Relaxed structures from a DFT study of W at the coincidence interface of Mo(110) with Si-terminated 3C-SiC(111)

They can include metastable forms and reference structures, such as a clean host or a free molecule. Learned potentials proposed many of the starting structures, and made any amorphous part.

A slab (C40Mo69Si40W, net moment 9.8 μB), relaxed in r2SCAN with the first 32 atoms held:
150
Lattice="-2.7286 7.7175 0 -10.9142 0 0 0 0 34.14" pbc="T T F"
Si -5.492 0.038 13.994
Si -0.035 0.038 13.994
Si -10.912 3.148 14.042
Si -5.455 3.148 14.042
Si -8.202 4.701 14.045
Si -2.745 4.701 14.045
Si -10.917 6.227 13.978
Si -5.46 6.227 13.978
Si -8.182 1.572 14.055
Si -2.725 1.572 14.055
C -7.278 0.025 14.513
C -1.821 0.025 14.513
C -10.006 4.699 14.537
C -4.549 4.699 14.537
C -12.711 6.24 14.628
C -7.254 6.24 14.628
C -7.26 3.145 14.731
C -1.803 3.145 14.731
C -10.028 1.592 14.758
C -4.571 1.592 14.758
Mo -12.339 5.031 16.548
Mo -6.882 5.031 16.548
Mo -11.343 2.441 16.65
Mo -8.581 2.448 16.601
Mo -5.886 2.441 16.65
Mo -3.124 2.448 16.601
Mo -13.046 7.61 16.584
Mo -10.358 7.602 16.65
Mo -7.589 7.61 16.584
Mo -4.901 7.602 16.65
Mo -9.587 5.02 16.657
Mo -4.13 5.02 16.657
Si -5.509 0.048 6.497
Si -0.052 0.048 6.497
Si -8.241 1.59 6.498
Si -2.784 1.59 6.498
Si -10.969 3.135 6.498
Si -5.512 3.135 6.498
Si -8.238 4.677 6.497
Si -2.781 4.677 6.497
Si -10.966 6.221 6.496
Si -5.508 6.221 6.496
C -7.32 0.047 7.096
C -1.863 0.047 7.096
C -10.052 1.593 7.099
C -4.595 1.593 7.099
C -7.323 3.133 7.097
C -1.866 3.133 7.097
C -10.049 4.678 7.096
C -4.592 4.678 7.096
C -12.776 6.222 7.094
C -7.319 6.222 7.094
Si -7.312 0.047 8.997
Si -1.855 0.047 8.997
Si -10.045 1.594 9.001
Si -4.588 1.594 9.001
Si -7.317 3.133 8.999
Si -1.86 3.133 8.999
Si -10.041 4.678 8.998
Si -4.584 4.678 8.998
Si -12.767 6.221 8.996
Si -7.309 6.221 8.996
C -9.122 0.054 9.604
C -3.665 0.053 9.604
C -6.401 1.59 9.618
C -0.944 1.59 9.618
C -9.128 3.137 9.619
C -3.671 3.137 9.619
C -11.852 4.672 9.605
C -6.395 4.672 9.605
C -9.118 6.221 9.61
C -3.661 6.221 9.61
Si -3.654 0.05 11.497
Si -9.111 0.05 11.498
Si -6.395 1.593 11.515
Si -0.937 1.593 11.515
Si -9.121 3.14 11.52
Si -3.664 3.14 11.52
Si -11.844 4.675 11.501
Si -6.387 4.675 11.5
Si -9.115 6.217 11.506
Si -3.658 6.217 11.507
C -10.913 0.052 12.11
C -5.456 0.052 12.11
C -8.213 1.604 12.143
C -2.756 1.604 12.142
C -10.937 3.124 12.138
C -5.48 3.124 12.138
C -8.185 4.675 12.13
C -2.728 4.674 12.13
C -10.933 6.219 12.081
C -5.477 6.219 12.081
Mo -9.497 1.161 18.833
Mo -6.762 1.179 18.795
Mo -4.042 1.16 18.834
Mo -1.303 1.177 18.792
Mo -10.442 3.725 18.786
Mo -7.707 3.746 18.821
Mo -4.987 3.727 18.782
Mo -2.249 3.746 18.821
Mo -11.347 6.299 18.824
Mo -8.593 6.313 18.837
Mo -5.893 6.299 18.827
Mo -3.132 6.313 18.839
Mo -11.335 2.452 21.037
Mo -8.605 2.451 21.036
Mo -5.873 2.451 21.037
Mo -3.148 2.451 21.013
Mo -12.23 5.017 21.044
Mo -6.783 5.022 21.03
Mo -13.151 7.594 21.026
Mo -7.704 7.6 21.041
Mo -9.513 5.036 21.053
Mo -4.054 5.029 21.051
Mo -10.424 7.585 21.06
Mo -4.969 7.593 21.059
Mo -6.789 1.149 23.275
Mo -9.516 1.166 23.276
Mo -4.067 1.155 23.273
Mo -1.329 1.168 23.251
Mo -7.695 3.737 23.275
Mo -4.965 3.733 23.255
Mo -2.23 3.747 23.272
Mo -10.42 3.753 23.279
Mo -11.334 6.319 23.286
Mo -8.605 6.299 23.288
Mo -5.884 6.311 23.254
Mo -3.14 6.308 23.256
Mo -5.894 2.445 25.494
Mo -11.317 2.459 25.494
Mo -8.604 2.451 25.472
W -3.148 2.451 25.505
Mo -12.249 5.034 25.544
Mo -9.525 5.03 25.525
Mo -6.8 5.03 25.507
Mo -4.066 5.028 25.479
Mo -13.14 7.59 25.506
Mo -10.415 7.591 25.526
Mo -7.691 7.586 25.543
Mo -4.96 7.591 25.48
Mo -1.299 1.124 27.629
Mo -9.605 1.229 27.615
Mo -4.007 1.181 27.58
Mo -6.822 1.296 27.573
Mo -10.391 3.603 27.571
Mo -7.604 3.673 27.616
Mo -2.291 3.722 27.58
Mo -5 3.777 27.628
Mo -5.767 6.287 27.636
Mo -3.259 6.334 27.636

A slab (C40Mo69Si40W, net moment 9.8 μB), relaxed in r2SCAN with the first 32 atoms held:
150
Lattice="-2.7286 7.7175 0 -10.9142 0 0 0 0 34.14" pbc="T T F"
Si -5.492 0.038 13.994
Si -0.035 0.038 13.994
Si -10.912 3.148 14.042
Si -5.455 3.148 14.042
Si -8.202 4.701 14.045
Si -2.745 4.701 14.045
Si -10.917 6.227 13.978
Si -5.46 6.227 13.978
Si -8.182 1.572 14.055
Si -2.725 1.572 14.055
C -7.278 0.025 14.513
C -1.821 0.025 14.513
C -10.006 4.699 14.537
C -4.549 4.699 14.537
C -12.711 6.24 14.628
C -7.254 6.24 14.628
C -7.26 3.145 14.731
C -1.803 3.145 14.731
C -10.028 1.592 14.758
C -4.571 1.592 14.758
Mo -12.339 5.031 16.548
Mo -6.882 5.031 16.548
Mo -11.343 2.441 16.65
Mo -8.581 2.448 16.601
Mo -5.886 2.441 16.65
Mo -3.124 2.448 16.601
Mo -13.046 7.61 16.584
Mo -10.358 7.602 16.65
Mo -7.589 7.61 16.584
Mo -4.901 7.602 16.65
Mo -9.587 5.02 16.657
Mo -4.13 5.02 16.657
Si -5.509 0.048 6.498
Si -0.052 0.048 6.498
Si -8.241 1.59 6.499
Si -2.784 1.59 6.499
Si -10.969 3.135 6.499
Si -5.512 3.135 6.499
Si -8.239 4.677 6.498
Si -2.781 4.677 6.498
Si -10.966 6.221 6.497
Si -5.509 6.221 6.497
C -7.32 0.047 7.096
C -1.863 0.047 7.096
C -10.052 1.593 7.099
C -4.595 1.593 7.099
C -7.324 3.133 7.098
C -1.867 3.133 7.098
C -10.049 4.678 7.096
C -4.592 4.678 7.096
C -12.776 6.221 7.095
C -7.319 6.221 7.095
Si -7.312 0.047 8.998
Si -1.855 0.047 8.998
Si -10.045 1.594 9.001
Si -4.588 1.594 9.001
Si -7.317 3.133 8.999
Si -1.86 3.133 9
Si -10.041 4.678 8.998
Si -4.584 4.678 8.998
Si -12.767 6.221 8.997
Si -7.31 6.221 8.997
C -9.122 0.053 9.605
C -3.665 0.053 9.605
C -6.402 1.59 9.618
C -0.944 1.59 9.618
C -9.128 3.137 9.62
C -3.671 3.137 9.62
C -11.853 4.672 9.606
C -6.396 4.672 9.606
C -9.118 6.221 9.61
C -3.661 6.221 9.61
Si -9.112 0.05 11.498
Si -3.654 0.05 11.498
Si -6.395 1.593 11.516
Si -0.938 1.593 11.516
Si -9.121 3.14 11.52
Si -3.664 3.139 11.52
Si -11.844 4.675 11.501
Si -6.387 4.675 11.501
Si -9.115 6.217 11.507
Si -3.658 6.217 11.507
C -10.913 0.052 12.11
C -5.456 0.052 12.11
C -8.213 1.604 12.143
C -2.756 1.604 12.143
C -10.937 3.124 12.138
C -5.48 3.124 12.138
C -8.185 4.675 12.131
C -2.728 4.674 12.131
C -10.934 6.219 12.081
C -5.477 6.219 12.081
Mo -9.499 1.159 18.832
Mo -6.763 1.177 18.795
Mo -4.043 1.158 18.834
Mo -1.305 1.175 18.792
Mo -10.444 3.724 18.786
Mo -7.709 3.745 18.82
Mo -4.989 3.725 18.782
Mo -2.251 3.744 18.821
Mo -11.349 6.297 18.824
Mo -8.595 6.311 18.836
Mo -5.895 6.298 18.826
Mo -3.134 6.311 18.839
Mo -11.338 2.449 21.037
Mo -8.608 2.449 21.034
Mo -5.876 2.449 21.038
Mo -3.151 2.448 21.014
Mo -12.234 5.014 21.045
Mo -6.786 5.02 21.029
Mo -13.153 7.591 21.024
Mo -7.707 7.598 21.042
Mo -9.516 5.034 21.053
Mo -4.058 5.025 21.05
Mo -10.427 7.583 21.059
Mo -4.972 7.59 21.059
Mo -6.79 1.147 23.274
Mo -9.519 1.164 23.273
Mo -4.07 1.153 23.276
Mo -1.332 1.164 23.251
Mo -7.699 3.734 23.274
Mo -4.968 3.73 23.255
Mo -2.234 3.742 23.273
Mo -10.425 3.75 23.278
Mo -11.338 6.317 23.285
Mo -8.609 6.297 23.288
Mo -5.889 6.309 23.253
Mo -3.144 6.303 23.255
Mo -8.609 2.447 25.472
Mo -5.896 2.442 25.495
Mo -3.152 2.448 25.512
Mo -11.321 2.455 25.495
Mo -12.253 5.031 25.541
Mo -9.53 5.025 25.523
Mo -6.804 5.025 25.504
Mo -4.069 5.024 25.479
W -13.147 7.586 25.503
Mo -10.42 7.589 25.526
Mo -7.697 7.582 25.541
Mo -4.966 7.587 25.48
Mo -1.296 1.117 27.629
Mo -9.605 1.224 27.618
Mo -4.006 1.182 27.57
Mo -6.823 1.294 27.573
Mo -10.4 3.603 27.569
Mo -7.612 3.671 27.611
Mo -2.299 3.711 27.571
Mo -5.008 3.776 27.628
Mo -5.774 6.288 27.632
Mo -3.261 6.328 27.638

A slab (C40Mo70Si40W, net moment 4 μB), relaxed in r2SCAN with the first 32 atoms held:
151
Lattice="-2.7286 7.7175 0 -10.9142 0 0 0 0 34.14" pbc="T T F"
Si -5.492 0.038 13.994
Si -0.035 0.038 13.994
Si -10.912 3.148 14.042
Si -5.455 3.148 14.042
Si -8.202 4.701 14.045
Si -2.745 4.701 14.045
Si -10.917 6.227 13.978
Si -5.46 6.227 13.978
Si -8.182 1.572 14.055
Si -2.725 1.572 14.055
C -7.278 0.025 14.513
C -1.821 0.025 14.513
C -10.006 4.699 14.537
C -4.549 4.699 14.537
C -12.711 6.24 14.628
C -7.254 6.24 14.628
C -7.26 3.145 14.731
C -1.803 3.145 14.731
C -10.028 1.592 14.758
C -4.571 1.592 14.758
Mo -12.339 5.031 16.548
Mo -6.882 5.031 16.548
Mo -11.343 2.441 16.65
Mo -8.581 2.448 16.601
Mo -5.886 2.441 16.65
Mo -3.124 2.448 16.601
Mo -13.046 7.61 16.584
Mo -10.358 7.602 16.65
Mo -7.589 7.61 16.584
Mo -4.901 7.602 16.65
Mo -9.587 5.02 16.657
Mo -4.13 5.02 16.657
W -10.038 1.593 4.767
Si -5.511 0.047 6.49
Si -0.041 0.073 6.493
Si -8.265 1.59 6.495
Si -2.769 1.59 6.487
Si -10.959 3.114 6.491
Si -5.513 3.133 6.494
Si -8.25 4.661 6.485
Si -2.781 4.68 6.498
Si -10.977 6.238 6.49
Si -5.508 6.22 6.49
C -1.857 0.044 7.086
C -7.32 0.055 7.089
C -4.587 1.591 7.085
C -7.324 3.125 7.09
C -1.86 3.137 7.088
C -10.062 4.683 7.078
C -4.592 4.676 7.091
C -12.784 6.228 7.09
C -7.325 6.212 7.076
C -10.052 1.596 7.212
Si -7.313 0.05 8.995
Si -1.852 0.047 8.994
Si -10.044 1.595 9.045
Si -4.585 1.593 8.992
Si -7.319 3.131 8.996
Si -1.857 3.133 8.996
Si -10.045 4.679 8.991
Si -4.584 4.678 8.995
Si -12.768 6.225 8.996
Si -7.312 6.218 8.986
C -9.118 0.049 9.62
C -3.665 0.051 9.595
C -6.4 1.591 9.614
C -0.951 1.59 9.632
C -9.126 3.145 9.632
C -3.67 3.136 9.613
C -11.854 4.673 9.602
C -6.396 4.671 9.6
C -9.12 6.221 9.602
C -3.661 6.221 9.609
Si -9.109 0.046 11.505
Si -3.655 0.049 11.493
Si -6.394 1.594 11.514
Si -0.943 1.593 11.522
Si -9.119 3.145 11.525
Si -3.664 3.139 11.517
Si -11.844 4.674 11.499
Si -6.387 4.675 11.498
Si -9.115 6.217 11.503
Si -3.658 6.217 11.506
C -10.914 0.052 12.113
C -5.457 0.052 12.107
C -8.212 1.605 12.144
C -2.76 1.603 12.144
C -10.937 3.124 12.14
C -5.48 3.125 12.136
C -8.183 4.678 12.133
C -2.728 4.674 12.129
C -10.931 6.216 12.084
C -5.477 6.219 12.079
Mo -9.497 1.16 18.832
Mo -6.761 1.178 18.795
Mo -4.041 1.159 18.834
Mo -1.302 1.177 18.792
Mo -10.442 3.725 18.786
Mo -7.707 3.746 18.82
Mo -4.987 3.726 18.782
Mo -2.249 3.745 18.822
Mo -11.346 6.299 18.824
Mo -8.592 6.313 18.837
Mo -5.893 6.299 18.827
Mo -3.132 6.312 18.839
Mo -8.604 2.45 21.036
Mo -11.334 2.451 21.037
Mo -5.872 2.45 21.037
Mo -3.147 2.45 21.014
Mo -12.23 5.015 21.045
Mo -6.783 5.022 21.029
Mo -13.149 7.593 21.026
Mo -7.703 7.6 21.042
Mo -9.512 5.035 21.053
Mo -4.053 5.028 21.051
Mo -10.423 7.584 21.06
Mo -4.968 7.592 21.059
Mo -1.328 1.166 23.25
Mo -6.786 1.148 23.275
Mo -9.515 1.164 23.275
Mo -4.065 1.155 23.276
Mo -7.694 3.735 23.273
Mo -4.964 3.732 23.254
Mo -2.229 3.745 23.274
Mo -10.42 3.751 23.279
Mo -11.332 6.318 23.285
Mo -8.604 6.298 23.287
Mo -5.883 6.311 23.254
Mo -3.139 6.305 23.256
Mo -8.603 2.449 25.471
Mo -5.892 2.444 25.494
Mo -3.146 2.449 25.511
Mo -11.316 2.456 25.494
Mo -12.246 5.034 25.541
Mo -9.524 5.027 25.523
Mo -6.797 5.027 25.505
Mo -4.065 5.025 25.478
Mo -13.139 7.588 25.504
Mo -10.413 7.589 25.524
Mo -7.691 7.582 25.54
Mo -4.957 7.59 25.479
Mo -1.293 1.119 27.63
Mo -9.601 1.225 27.611
Mo -4.001 1.183 27.568
Mo -6.818 1.295 27.571
Mo -10.393 3.602 27.568
Mo -7.604 3.671 27.613
Mo -2.293 3.715 27.569
Mo -5.002 3.777 27.63
Mo -5.765 6.287 27.633
Mo -3.257 6.33 27.633
